Relaxed crystal structures

Tl2HgSiTe4 (I-42m), relaxed in HSEsol:
{"group": "I-42m", "cell": {"a": 8.353, "c": 7.025}, "sites": [["Tl", "4c", 0, 0.5, 0], ["Hg", "2a", 0, 0, 0], ["Si", "2b", 0, 0, 0.5], ["Te", "8i", 0.1706, 0.1706, 0.2832]]}

Tl2CdSiTe4 (I-42m), relaxed in HSEsol:
{"group": "I-42m", "cell": {"a": 8.37, "c": 7.006}, "sites": [["Tl", "4c", 0, 0.5, 0], ["Cd", "2a", 0, 0, 0], ["Si", "2b", 0, 0, 0.5], ["Te", "8i", 0.1702, 0.1702, 0.2829]]}

Tl2MgSiTe4 (I-42m), relaxed in HSEsol:
{"group": "I-42m", "cell": {"a": 8.375, "c": 6.943}, "sites": [["Tl", "4c", 0, 0.5, 0], ["Mg", "2a", 0, 0, 0], ["Si", "2b", 0, 0, 0.5], ["Te", "8i", 0.1695, 0.1695, 0.2805]]}

Na2GaAlTe4 (I-42m), relaxed in HSEsol:
{"group": "I-42m", "cell": {"a": 8.128, "c": 6.776}, "sites": [["Na", "4c", 0, 0.5, 0], ["Al", "2a", 0, 0, 0], ["Ga", "2b", 0, 0, 0.5], ["Te", "8i", 0.1747, 0.1747, 0.25]]}

Na2ZnSiTe4 (I-42m), relaxed in HSEsol:
{"group": "I-42m", "cell": {"a": 8.079, "c": 6.734}, "sites": [["Na", "4c", 0, 0.5, 0], ["Zn", "2a", 0, 0, 0], ["Si", "2b", 0, 0, 0.5], ["Te", "8i", 0.1722, 0.1722, 0.267]]}

Na2InGaTe4 (I-42m), relaxed in HSEsol:
{"group": "I-42m", "cell": {"a": 8.165, "c": 6.975}, "sites": [["Na", "4c", 0, 0.5, 0], ["In", "2a", 0, 0, 0], ["Ga", "2b", 0, 0, 0.5], ["Te", "8i", 0.1797, 0.1797, 0.2674]]}

Na2ZnSiTe4 (I-4), relaxed in HSEsol:
{"group": "I-4", "cell": {"a": 7.111, "c": 10.123}, "sites": [["Si", "2a", 0, 0, 0], ["Zn", "2c", 0, 0.5, 0.25], ["Na", "2b", 0, 0, 0.5], ["Na", "2d", 0, 0.5, 0.75], ["Te", "8g", 0.187, 0.2338, 0.1287]]}

Na2ZnSiTe4 (Pc), relaxed in HSEsol:
{"group": "Pn", "cell": {"a": 10.313, "b": 7.11, "c": 7.035, "beta": 90.48}, "sites": [["Si", "2a", 0.5, 0.8111, 0], ["Zn", "2a", 0.2511, 0.3038, 0.0011], ["Na", "2a", 0.0095, 0.8169, -0.037], ["Na", "2a", 0.7441, 0.2904, -0.0378], ["Te", "2a", 0.5223, 0.7588, 0.3506], ["Te", "2a", 0.9709, 0.8512, 0.411], ["Te", "2a", 0.2139, 0.2869, 0.3698], ["Te", "2a", 0.7949, 0.3441, 0.3935]]}

Na2ZnSiTe4 (P4/nbm), relaxed in HSEsol:
{"group": "P4/nbm", "origin": 1, "cell": {"a": 8.053, "c": 6.772}, "sites": [["Na", "2a", 0, 0, 0], ["Na", "2b", 0, 0, 0.5], ["Zn", "2c", 0, 0.5, 0], ["Si", "2d", 0, 0.5, 0.5], ["Te", "8m", 0.1718, 0.6718, 0.2629]]}
